Relaxed point defects in ZnSn2O5 (Cmcm)

Each is one defect in a periodic cell, named by the atoms that it adds and removes. Nearby atoms may have rearranged, and its site needn't be the most stable one. Unless it was free, the lattice is the bulk crystal's, which may come from another functional.

P in place of one O atom (O49PSn20Zn10, charge +1), loosely relaxed in r2SCAN:
80
Lattice="0 0 -10.2799 0 10.3261 0 9.842 5.1631 0" pbc="T T T"
O 3.98 3.257 -9.951
O 5.829 8.367 -9.835
O 2.02 8.281 -9.687
Sn 7.76 8.975 -9.652
Sn 2.036 3.782 -9.613
Sn 5.899 3.793 -9.622
O 9.814 8.479 -9.637
Sn 3.913 8.974 -9.616
O 7.842 13.508 -9.569
Sn 0.02 8.878 -9.421
O 2.108 5.708 -9.154
O 5.762 5.734 -9.167
O 4.141 10.911 -9.165
O 7.712 10.884 -9.136
P 0.904 10.717 -7.955
Zn 9.617 7.461 -7.898
O 7.687 8.055 -7.779
O 2.331 3.03 -7.749
Zn 2.041 6.999 -7.719
Zn 5.773 7.006 -7.724
O 3.974 8.066 -7.708
Zn 3.986 12.161 -7.711
Zn 7.762 12.178 -7.692
O 5.791 13.225 -7.711
O 9.832 12.872 -7.638
O 9.827 5.372 -6.499
O 2.178 5.698 -6.293
O 5.799 5.705 -6.297
O 7.629 10.83 -6.294
O 4.063 10.882 -6.271
O 9.836 8.305 -6.056
Sn 2.004 3.751 -5.885
Sn 7.827 8.899 -5.872
Sn 5.873 3.769 -5.803
Sn 3.929 8.941 -5.801
O 7.801 13.429 -5.766
Sn 9.812 13.807 -5.792
O 1.991 8.303 -5.708
O 5.87 8.34 -5.645
O 3.954 3.215 -5.515
O 1.9 1.892 -4.772
O 7.929 7.053 -4.78
O 9.819 12.118 -4.659
Sn 9.838 6.514 -4.564
Sn 1.977 6.532 -4.433
Sn 5.919 6.583 -4.438
Sn 3.911 11.747 -4.413
Sn 7.836 11.677 -4.424
O 3.934 7.147 -4.316
O 5.898 12.303 -4.276
O 1.765 4.583 -4.032
O 6.017 4.651 -3.964
O 8.031 9.73 -4.023
O 3.848 9.805 -3.95
O 9.784 14.919 -4.032
O 3.633 2.289 -2.577
Zn 1.921 3.337 -2.608
Zn 6.102 3.303 -2.576
O 1.773 7.498 -2.585
O 6.17 7.47 -2.6
O 9.838 7.46 -2.645
Zn 3.768 8.448 -2.569
Zn 7.913 8.488 -2.588
O 8.051 12.661 -2.579
Zn 9.829 13.735 -2.461
O 1.825 4.63 -1.192
O 6.099 4.664 -1.193
O 3.792 9.831 -1.192
O 7.92 9.839 -1.208
O 9.809 15.059 -0.972
O 3.922 7.15 -0.884
Sn 5.894 6.593 -0.754
O 5.933 12.353 -0.834
Sn 1.946 6.581 -0.712
Sn 9.831 6.695 -0.746
Sn 3.941 11.77 -0.739
Sn 7.891 11.783 -0.686
O 9.833 12.36 -0.477
O 1.914 1.896 -0.355
O 7.899 7.13 -0.449

P in place of one O atom (O49PSn20Zn10, charge +3), loosely relaxed in r2SCAN:
80
Lattice="0 0 -10.2799 0 10.3261 0 9.842 5.1631 0" pbc="T T T"
O 3.921 3.306 -9.844
O 5.918 8.467 -9.829
Sn 5.865 3.876 -9.656
Sn 3.976 9.043 -9.656
Sn 1.97 3.813 -9.606
O 2.037 8.386 -9.556
Sn 7.874 8.969 -9.599
O 0.008 2.977 -9.519
Sn 0 9.213 -9.475
O 7.807 13.55 -9.548
O 5.885 5.81 -9.167
O 3.94 10.977 -9.171
O 2.159 5.745 -9.069
O 7.695 10.905 -9.065
Zn 2.323 7.215 -7.808
Zn 7.524 12.378 -7.81
Zn 0.009 1.975 -7.707
O 2.051 2.889 -7.725
Zn 5.913 7.073 -7.723
O 7.803 8.04 -7.727
O 4.106 8.122 -7.737
Zn 3.921 12.234 -7.724
O 5.732 13.278 -7.74
O 0.008 7.328 -7.554
P 0.005 5.719 -7.353
O 0.012 0.505 -6.448
O 1.371 5.636 -6.386
O 8.479 10.798 -6.389
O 5.829 5.749 -6.313
O 3.979 10.913 -6.312
O 7.867 13.441 -5.96
O 0.005 3.122 -5.854
O 1.978 8.273 -5.945
Sn 0.001 8.901 -5.88
Sn 1.978 3.691 -5.816
Sn 5.885 3.814 -5.841
Sn 7.869 8.848 -5.823
Sn 3.957 8.978 -5.837
O 3.937 3.248 -5.684
O 5.905 8.412 -5.692
O 1.962 1.993 -4.56
O 7.876 7.138 -4.6
O 3.89 7.154 -4.597
O 5.955 12.305 -4.628
Sn 9.84 6.578 -4.521
O 9.84 12.392 -4.542
Sn 5.888 6.606 -4.448
Sn 1.936 6.679 -4.383
Sn 3.954 11.773 -4.449
Sn 7.905 11.838 -4.391
O 2.049 4.728 -4.069
O 7.794 9.887 -4.077
O 6.025 4.655 -3.993
O 3.832 9.824 -3.989
O 9.84 14.975 -4.035
O 9.816 7.673 -2.738
O 3.943 2.441 -2.632
Zn 5.931 3.358 -2.552
Zn 2.052 3.453 -2.58
O 1.891 7.588 -2.551
O 5.924 7.602 -2.629
Zn 3.915 8.519 -2.554
Zn 7.794 8.623 -2.582
O 7.937 12.743 -2.554
Zn 9.834 13.759 -2.486
O 5.95 4.756 -1.218
O 3.9 9.92 -1.221
O 1.723 4.753 -1.143
O 8.114 9.91 -1.137
O 0.002 10.02 -1.112
Sn 9.84 6.8 -0.933
Sn 3.948 11.849 -0.751
O 1.952 2.101 -0.703
Sn 5.895 6.686 -0.745
O 7.889 7.249 -0.66
O 3.918 7.254 -0.734
O 5.926 12.412 -0.719
Sn 1.936 6.695 -0.638
Sn 7.905 11.855 -0.634
O 9.84 12.549 -0.502

P in place of one O atom (O49PSn20Zn10, atomic moments summing to 0.7 μB), loosely relaxed in r2SCAN:
80
Lattice="0 0 -10.2799 0 10.3261 0 9.842 5.1631 0" pbc="T T T"
O 2.025 8.369 -9.776
O 7.818 13.533 -9.772
O 0.001 3.223 -9.668
O 3.928 3.167 -9.668
O 5.913 8.328 -9.663
Sn 1.972 3.748 -9.615
Sn 5.877 3.769 -9.631
Sn 0.001 8.947 -9.649
Sn 3.966 8.932 -9.631
Sn 7.871 8.909 -9.616
O 2.154 5.679 -9.158
O 7.688 10.84 -9.16
O 0.003 0.571 -9.134
O 5.896 5.701 -9.121
O 3.943 10.864 -9.122
O 1.957 2.861 -7.712
Zn 2.396 6.88 -7.71
Zn 5.977 7.046 -7.713
Zn 9.841 7.059 -7.712
O 3.996 8.032 -7.712
O 7.889 8.025 -7.713
Zn 7.441 12.043 -7.716
Zn 3.862 12.206 -7.713
P 9.839 12.637 -7.711
O 5.843 13.197 -7.712
O 0.002 0.571 -6.289
O 2.164 5.678 -6.263
O 5.899 5.702 -6.303
O 7.684 10.842 -6.267
O 3.943 10.865 -6.303
O 0.001 3.222 -5.757
O 3.929 3.167 -5.756
Sn 1.972 3.747 -5.808
Sn 5.878 3.769 -5.793
O 5.914 8.328 -5.761
Sn 0.004 8.946 -5.774
Sn 3.967 8.933 -5.793
Sn 7.872 8.911 -5.811
O 7.82 13.536 -5.65
O 2.028 8.366 -5.649
O 1.961 1.989 -4.536
O 0.002 7.128 -4.45
O 3.97 7.163 -4.452
O 7.881 7.151 -4.541
O 5.876 12.325 -4.459
Sn 0 1.431 -4.441
Sn 1.987 6.595 -4.424
Sn 5.917 6.58 -4.437
Sn 3.928 11.745 -4.437
Sn 7.858 11.76 -4.427
O 1.924 4.646 -3.965
O 7.916 9.811 -3.968
O 5.841 4.653 -3.949
O 0.005 9.818 -3.945
O 4.007 9.817 -3.949
O 3.867 2.345 -2.572
Zn 1.966 3.299 -2.572
Zn 5.886 3.27 -2.573
O 1.991 7.521 -2.571
O 5.98 7.51 -2.571
O 9.839 7.505 -2.572
Zn 0.002 8.42 -2.572
Zn 3.962 8.435 -2.572
Zn 7.879 8.464 -2.575
O 7.85 12.684 -2.572
O 1.93 4.647 -1.177
O 5.84 4.653 -1.196
O 4.007 9.817 -1.195
O 7.913 9.809 -1.179
O 9.839 14.98 -1.198
Sn 0 1.43 -0.702
Sn 1.986 6.596 -0.719
Sn 5.916 6.58 -0.707
O 0 7.127 -0.694
O 3.968 7.162 -0.689
Sn 3.927 11.744 -0.708
Sn 7.857 11.759 -0.719
O 5.875 12.324 -0.686
O 1.961 1.988 -0.608
O 7.881 7.15 -0.602

P in place of one O atom (O49PSn20Zn10, charge +2, atomic moments summing to 0.6 μB), loosely relaxed in r2SCAN:
80
Lattice="0 0 -10.2799 0 10.3261 0 9.842 5.1631 0" pbc="T T T"
O 3.981 3.215 -9.89
O 5.855 8.34 -9.801
O 2.023 8.286 -9.688
O 9.835 8.469 -9.656
Sn 2.055 3.787 -9.629
Sn 5.907 3.775 -9.616
Sn 3.935 8.944 -9.621
Sn 7.778 8.954 -9.637
O 7.859 13.491 -9.573
Sn 0.028 8.777 -9.471
O 2.116 5.708 -9.163
O 5.786 5.714 -9.152
O 4.009 10.885 -9.138
O 7.72 10.871 -9.139
P 0.658 0.431 -8.04
Zn 9.782 7.702 -7.829
O 7.755 8.066 -7.76
O 2.221 3.009 -7.739
Zn 2.077 6.987 -7.72
Zn 5.8 7.002 -7.721
O 0.01 7.727 -7.651
O 3.971 8.047 -7.71
Zn 3.988 12.179 -7.706
Zn 7.755 12.168 -7.702
O 5.804 13.204 -7.712
O 0.009 0.203 -6.563
O 2.162 5.711 -6.282
O 5.804 5.695 -6.301
O 7.661 10.842 -6.292
O 3.987 10.868 -6.288
O 0.008 3.184 -5.968
Sn 2.034 3.772 -5.852
Sn 7.815 8.908 -5.861
Sn 5.886 3.763 -5.805
Sn 3.939 8.927 -5.802
O 7.82 13.44 -5.769
Sn 9.82 13.798 -5.79
O 1.991 8.317 -5.709
O 5.875 8.326 -5.666
O 3.965 3.189 -5.567
O 1.908 1.902 -4.755
O 7.928 7.05 -4.788
O 9.828 12.142 -4.617
Sn 9.84 6.561 -4.531
Sn 1.991 6.554 -4.42
Sn 5.922 6.569 -4.443
Sn 3.918 11.734 -4.42
Sn 7.839 11.688 -4.422
O 3.946 7.152 -4.324
O 5.9 12.307 -4.304
O 9.8 14.949 -4.061
O 1.826 4.606 -4.008
O 6.009 4.64 -3.964
O 8.003 9.742 -4.015
O 3.898 9.799 -3.955
O 9.836 7.498 -2.659
O 3.657 2.269 -2.571
Zn 1.982 3.342 -2.61
Zn 6.095 3.293 -2.577
O 6.166 7.446 -2.591
O 1.799 7.525 -2.577
Zn 3.826 8.443 -2.572
Zn 7.857 8.504 -2.594
O 8.039 12.672 -2.571
Zn 9.835 13.738 -2.484
O 1.863 4.626 -1.199
O 6.078 4.641 -1.186
O 3.867 9.812 -1.189
O 7.928 9.81 -1.196
O 3.941 7.148 -0.859
O 9.816 15.063 -0.944
Sn 9.834 6.715 -0.803
O 5.928 12.336 -0.799
Sn 1.972 6.576 -0.728
Sn 5.909 6.57 -0.738
Sn 3.938 11.747 -0.727
Sn 7.883 11.753 -0.699
O 9.84 12.313 -0.506
O 1.905 1.886 -0.364
O 7.917 7.094 -0.42

P in place of one O atom (O49PSn20Zn10, charge -1), loosely relaxed in r2SCAN:
80
Lattice="0 0 -10.2799 0 10.3261 0 9.842 5.1631 0" pbc="T T T"
O 5.873 8.366 -9.842
O 9.803 8.533 -9.821
O 3.96 3.183 -9.692
O 7.819 13.433 -9.744
Sn 1.963 3.736 -9.617
Sn 5.907 3.793 -9.634
Sn 3.935 8.919 -9.589
Sn 7.829 8.956 -9.643
O 1.994 8.284 -9.522
Sn 0.004 8.867 -9.536
O 5.642 5.727 -9.186
O 1.999 5.66 -9.117
O 4.021 10.858 -9.1
O 7.776 10.877 -9.136
P 8.854 5.767 -8.761
Zn 5.908 7.024 -7.765
O 2.088 2.839 -7.714
Zn 1.971 7.021 -7.716
O 4.055 8.03 -7.693
O 7.536 8.22 -7.738
Zn 4.044 12.208 -7.703
Zn 7.854 12.177 -7.71
O 9.805 12.987 -7.651
O 5.91 13.217 -7.718
Zn 0.442 1.749 -7.558
O 2.052 5.659 -6.33
O 5.953 5.73 -6.313
O 4.024 10.864 -6.284
O 7.765 10.865 -6.28
O 0.469 0.414 -6.155
O 0.01 3.098 -5.92
Sn 7.883 8.905 -5.859
Sn 1.985 3.744 -5.82
Sn 5.915 3.785 -5.824
O 1.994 8.288 -5.806
Sn 0.006 8.835 -5.823
Sn 3.951 8.911 -5.812
O 3.968 3.184 -5.723
O 7.849 13.506 -5.735
O 5.914 8.418 -5.526
O 0.009 7.086 -4.62
O 1.979 2.02 -4.548
Sn 1.971 6.561 -4.475
Sn 5.91 6.602 -4.45
O 3.919 7.118 -4.544
O 7.928 7.115 -4.529
Sn 0.039 1.342 -4.394
Sn 3.931 11.738 -4.428
Sn 7.883 11.722 -4.433
O 5.906 12.313 -4.395
O 1.876 4.631 -3.985
O 5.864 4.654 -3.973
O 3.784 9.798 -3.959
O 8.065 9.769 -3.994
O 9.663 14.892 -3.949
O 0.123 2.265 -2.555
O 3.819 2.326 -2.56
Zn 1.939 3.281 -2.589
Zn 5.899 3.268 -2.583
O 1.904 7.454 -2.587
O 5.8 7.531 -2.625
Zn 3.87 8.45 -2.556
Zn 7.839 8.47 -2.589
O 7.968 12.66 -2.584
Zn 0.025 8.458 -2.515
O 2.063 4.62 -1.195
O 6.007 4.669 -1.215
O 3.819 9.813 -1.157
O 7.785 9.869 -1.225
O 0.254 9.783 -1.122
O 7.806 7.284 -0.907
Sn 5.865 6.612 -0.761
O 5.86 12.344 -0.77
Sn 1.957 6.55 -0.686
Sn 9.767 6.577 -0.652
O 3.884 7.179 -0.693
Sn 3.902 11.749 -0.679
Sn 7.845 11.767 -0.707
O 0.01 7.123 -0.542
O 1.932 1.933 -0.433
